Relaxed structures from a DFT study of B on Si's site next to Pt on Si's site in Si (Fd-3m)

They can include metastable forms, forms that only their symmetry keeps from distorting, and reference structures, such as a clean host or a free molecule. Many lattices were held, and may come from another functional. Learned potentials proposed many of the starting structures, and made any amorphous part.

A supercell with the defect (1 B, 1 Pt and 62 Si atoms, charge +1), relaxed in r2SCAN:
64
Lattice="10.8884 0 0 0 0 10.8885 0 -10.8885 0" pbc="T T T"
Si 3.541 -1.915 0.54
Si 6.019 -10.334 0.557
Si 0.686 -10.205 0.678
Si 3.403 -7.484 0.68
Si 8.83 -7.505 0.682
Si 0.705 -4.742 0.669
Si 6.113 -4.748 0.669
Si 8.831 -2.01 0.673
Si 4.759 -8.863 2.018
Si 2.038 -6.118 2.043
Si 7.488 -6.116 2.036
Si 4.761 -3.353 2
Si 10.209 -3.407 2.034
Si 2.081 -0.674 2.002
Si 7.443 -0.667 2.019
Si 10.204 -8.849 2.05
Si 3.405 -10.204 3.395
Si 8.827 -10.212 3.4
Si 0.683 -7.486 3.401
Si 6.14 -7.503 3.403
Si 8.852 -4.765 3.399
Si 3.412 -4.742 3.376
Si 0.692 -2.019 3.39
Si 6.124 -2.044 3.397
Si 7.484 -8.864 4.79
Si 2.035 -8.849 4.768
Si 4.747 -6.12 4.765
Si 10.206 -6.129 4.765
Si 2.048 -3.407 4.761
Si 7.487 -3.4 4.756
Si 4.767 -0.677 4.756
Si 10.196 -0.678 4.776
Si 0.686 -10.214 6.145
Si 3.404 -7.504 6.141
Si 8.844 -7.49 6.129
Si 0.684 -4.765 6.119
Si 6.146 -4.747 6.137
Si 3.41 -2.011 6.138
Si 6.098 -10.234 6.162
Si 8.818 -2.06 6.154
Si 4.749 -8.875 7.529
Si 10.185 -8.865 7.488
Si 2.048 -6.116 7.481
Si 7.479 -6.131 7.493
Si 10.214 -3.401 7.484
Si 4.807 -3.34 7.534
Si 2.064 -0.67 7.529
Si 7.406 -0.749 7.565
Si 0.683 -7.503 8.832
Si 8.834 -4.748 8.827
Si 0.684 -2.045 8.847
Si 8.811 -10.234 8.873
Si 6.121 -7.495 8.852
Si 3.414 -4.747 8.856
Si 3.525 -10.336 8.953
Pt 5.907 -1.846 9.065
Si 2.065 -8.865 10.214
Si 7.444 -8.875 10.224
Si 4.766 -6.122 10.204
Si 10.207 -6.123 10.225
Si 2.082 -3.353 10.208
Si 7.437 -3.342 10.165
Si 10.215 -0.678 10.204
B 4.668 -0.557 10.304

A supercell with the defect (1 B, 1 Pt and 62 Si atoms, charge +1), relaxed in HSE06:
64
Lattice="10.8884 0 0 0 0 10.8885 0 -10.8885 0" pbc="T T T"
Si 3.537 -1.92 0.544
Si 6.024 -10.335 0.556
Si 0.685 -10.205 0.679
Si 3.403 -7.484 0.681
Si 8.83 -7.504 0.683
Si 0.704 -4.743 0.671
Si 6.11 -4.748 0.669
Si 8.83 -2.008 0.672
Si 4.759 -8.865 2.017
Si 10.205 -8.848 2.049
Si 2.039 -6.118 2.043
Si 7.489 -6.115 2.035
Si 4.761 -3.354 2.001
Si 10.208 -3.407 2.033
Si 2.08 -0.674 2.002
Si 7.444 -0.667 2.019
Si 3.404 -10.204 3.396
Si 8.828 -10.212 3.399
Si 0.682 -7.487 3.402
Si 6.141 -7.503 3.403
Si 8.852 -4.766 3.4
Si 3.411 -4.743 3.378
Si 0.691 -2.021 3.391
Si 6.124 -2.044 3.398
Si 7.486 -8.865 4.788
Si 2.036 -8.848 4.767
Si 4.747 -6.12 4.765
Si 10.208 -6.129 4.764
Si 2.049 -3.407 4.762
Si 7.488 -3.399 4.755
Si 4.767 -0.676 4.755
Si 10.196 -0.677 4.776
Si 0.687 -10.214 6.144
Si 3.403 -7.504 6.141
Si 8.845 -7.491 6.128
Si 0.683 -4.766 6.118
Si 6.149 -4.748 6.137
Si 3.41 -2.009 6.139
Si 6.096 -10.232 6.161
Si 8.817 -2.062 6.154
Si 4.75 -8.872 7.528
Si 10.187 -8.865 7.486
Si 2.049 -6.116 7.481
Si 7.481 -6.133 7.491
Si 10.216 -3.401 7.483
Si 4.804 -3.344 7.531
Si 2.064 -0.671 7.528
Si 7.409 -0.745 7.563
Si 0.684 -7.504 8.832
Si 8.835 -4.749 8.823
Si 0.683 -2.045 8.848
Si 3.526 -10.336 8.948
Si 8.812 -10.232 8.875
Si 6.121 -7.494 8.852
Si 3.412 -4.748 8.86
Pt 5.901 -1.841 9.071
Si 2.067 -8.867 10.215
Si 7.445 -8.873 10.222
Si 4.766 -6.123 10.205
Si 10.207 -6.122 10.225
Si 2.08 -3.353 10.209
Si 7.44 -3.346 10.166
Si 10.216 -0.677 10.204
B 4.658 -0.548 10.314

A supercell with the defect (1 B, 1 Pt and 62 Si atoms, charge +1), relaxed in PBEsol:
64
Lattice="10.8884 0 0 0 0 10.8885 0 -10.8885 0" pbc="T T T"
Si 3.556 -1.909 0.527
Si 6.011 -10.343 0.551
Si 0.69 -10.204 0.674
Si 3.404 -7.483 0.678
Si 8.832 -7.508 0.68
Si 0.709 -4.74 0.666
Si 6.119 -4.745 0.664
Si 8.828 -2.011 0.67
Si 4.765 -8.861 2.016
Si 2.037 -6.117 2.044
Si 7.489 -6.116 2.035
Si 10.21 -3.405 2.033
Si 4.763 -3.349 1.996
Si 2.087 -0.677 1.995
Si 7.44 -0.665 2.018
Si 10.205 -8.852 2.051
Si 3.409 -10.204 3.39
Si 8.826 -10.213 3.4
Si 0.684 -7.488 3.4
Si 6.144 -7.504 3.406
Si 8.855 -4.766 3.397
Si 3.415 -4.74 3.373
Si 0.696 -2.014 3.386
Si 6.126 -2.046 3.398
Si 2.035 -8.852 4.768
Si 7.482 -8.868 4.796
Si 4.747 -6.118 4.766
Si 10.205 -6.131 4.767
Si 2.049 -3.406 4.761
Si 7.488 -3.401 4.758
Si 4.769 -0.677 4.756
Si 10.197 -0.679 4.776
Si 0.685 -10.215 6.146
Si 3.406 -7.507 6.139
Si 8.843 -7.49 6.131
Si 0.686 -4.765 6.117
Si 6.142 -4.743 6.141
Si 3.412 -2.011 6.14
Si 6.1 -10.243 6.171
Si 8.817 -2.059 6.155
Si 4.745 -8.879 7.532
Si 10.177 -8.87 7.491
Si 2.049 -6.117 7.48
Si 7.476 -6.129 7.497
Si 10.213 -3.403 7.484
Si 4.822 -3.32 7.549
Si 2.064 -0.669 7.531
Si 7.392 -0.774 7.579
Si 0.679 -7.504 8.827
Si 3.419 -4.744 8.849
Si 8.831 -4.744 8.831
Si 0.685 -2.048 8.847
Si 8.801 -10.245 8.872
Si 6.12 -7.498 8.853
Si 3.529 -10.344 8.959
Pt 5.885 -1.823 9.087
Si 2.066 -8.863 10.207
Si 7.441 -8.88 10.227
Si 4.766 -6.12 10.204
Si 10.206 -6.122 10.225
Si 2.088 -3.35 10.208
Si 7.421 -3.323 10.151
Si 10.214 -0.679 10.203
B 4.666 -0.554 10.304

A supercell with the defect (1 B, 1 Pt and 62 Si atoms, charge +1), relaxed in RPBE:
64
Lattice="10.8884 0 0 0 0 10.8885 0 -10.8885 0" pbc="T T T"
Si 3.545 -1.909 0.537
Si 6.012 -10.336 0.556
Si 0.688 -10.204 0.677
Si 3.403 -7.483 0.679
Si 8.83 -7.507 0.682
Si 0.707 -4.74 0.667
Si 6.115 -4.748 0.668
Si 8.831 -2.011 0.674
Si 4.762 -8.862 2.018
Si 2.038 -6.117 2.044
Si 7.488 -6.117 2.036
Si 4.76 -3.35 1.997
Si 10.21 -3.406 2.034
Si 2.083 -0.677 2
Si 7.44 -0.665 2.018
Si 10.204 -8.851 2.051
Si 3.406 -10.203 3.393
Si 8.826 -10.213 3.4
Si 0.684 -7.487 3.401
Si 6.141 -7.503 3.405
Si 8.854 -4.765 3.398
Si 3.414 -4.74 3.374
Si 0.693 -2.017 3.389
Si 6.125 -2.045 3.397
Si 2.035 -8.85 4.769
Si 7.483 -8.866 4.792
Si 4.746 -6.12 4.764
Si 10.206 -6.13 4.766
Si 2.048 -3.406 4.76
Si 7.488 -3.401 4.756
Si 4.768 -0.677 4.755
Si 10.197 -0.678 4.776
Si 0.686 -10.214 6.146
Si 3.406 -7.505 6.141
Si 8.844 -7.49 6.13
Si 0.685 -4.765 6.117
Si 6.145 -4.748 6.135
Si 3.409 -2.01 6.137
Si 6.098 -10.236 6.164
Si 8.821 -2.061 6.152
Si 4.746 -8.877 7.531
Si 10.183 -8.867 7.49
Si 2.048 -6.117 7.482
Si 7.478 -6.132 7.494
Si 10.215 -3.403 7.485
Si 4.806 -3.34 7.529
Si 2.064 -0.669 7.531
Si 7.409 -0.753 7.562
Si 0.681 -7.503 8.831
Si 8.835 -4.749 8.828
Si 0.685 -2.047 8.847
Si 8.809 -10.235 8.873
Si 6.12 -7.497 8.852
Si 3.415 -4.747 8.853
Si 3.525 -10.338 8.957
Pt 5.897 -1.836 9.074
Si 2.065 -8.864 10.21
Si 7.442 -8.877 10.227
Si 4.766 -6.122 10.204
Si 10.206 -6.123 10.226
Si 2.085 -3.351 10.209
Si 7.44 -3.343 10.165
Si 10.215 -0.678 10.204
B 4.658 -0.547 10.312
